Relaxed point defects in MoW6Se6S8 (R3)

Each is one defect in a periodic cell, named by the atoms that it adds and removes. Nearby atoms may have rearranged, and its site needn't be the most stable one. Unless it was free, the lattice is the bulk crystal's, which may come from another functional.

One Mo vacancy (Mo3S32Se24W24), relaxed in r2SCAN+rVV10:
83
Lattice="0 9.8563 6.4119 8.5358 -4.9281 6.4119 17.0716 9.8563 6.4119" pbc="T T T"
Se 0.658 1.772 1.648
Se 5.515 1.035 4.737
Se 4.895 4.229 4.738
S 6.098 -2.152 4.874
S 8.547 0.053 4.864
S 7.934 3.189 4.876
S 1.836 5.271 4.857
S 10.343 5.278 4.877
S 7.329 6.32 4.876
S 4.307 7.356 4.863
S 12.752 7.378 4.865
W 7.937 -1.698 6.37
W 10.365 0.337 6.415
W 7.358 1.431 6.424
Mo 12.811 2.479 6.415
W 9.733 3.546 6.431
W 6.739 4.583 6.431
W 3.644 5.639 6.414
W 12.153 5.659 6.425
W 9.134 6.658 6.431
W 6.094 7.697 6.424
W 14.572 7.724 6.371
W 3.095 8.759 6.368
W 11.597 8.809 6.415
Mo 8.519 9.857 6.415
S 15.858 6.366 7.939
S 3.628 10.551 7.938
S 11.623 -1.02 7.96
S 8.551 0.007 7.966
S 7.934 3.178 7.983
S 10.352 5.283 7.983
S 7.32 6.325 7.983
S 4.265 7.376 7.965
S 12.789 7.403 7.967
S 12.143 10.578 7.96
Se 14.064 1.055 8.077
Se 10.968 2.113 8.107
Se 4.88 4.229 8.107
Se 13.425 4.259 8.097
Se 9.757 8.444 8.107
Se 18.274 8.401 8.059
Se 6.67 9.498 8.097
Se 15.207 9.542 8.062
Se 9.126 11.654 8.076
Se 15.209 4.562 11.149
Se 17.667 6.703 11.127
Se 14.042 10.918 11.127
Se 19.505 11.95 11.127
Se 13.417 14.117 11.15
Se 9.811 3.544 11.175
Se 18.286 3.503 11.151
Se 9.096 6.726 11.176
Se 10.962 11.982 11.151
S 20.718 5.631 11.269
S 12.157 5.651 11.286
S 14.608 7.738 11.254
S 11.588 8.813 11.269
S 20.138 8.783 11.254
S 17.071 9.857 11.252
S 16.467 13.05 11.254
S 15.885 16.215 11.287
W 13.98 6.006 12.818
W 19.521 7.057 12.805
W 16.421 8.13 12.8
W 13.421 9.136 12.805
W 21.951 9.106 12.819
W 18.892 10.158 12.8
W 15.9 11.283 12.799
Mo 21.347 12.307 12.827
W 18.271 13.379 12.805
W 15.281 14.459 12.819
W 22.497 5.969 12.859
W 10.991 7.103 12.858
W 17.726 16.499 12.858
S 14.618 7.749 14.358
S 23.191 7.725 14.351
S 20.123 8.787 14.358
S 17.071 9.857 14.351
S 16.472 13.035 14.358
S 18.911 15.085 14.372
Se 22.582 10.885 14.509
Se 19.487 11.934 14.488
Se 23.772 14.372 17.59
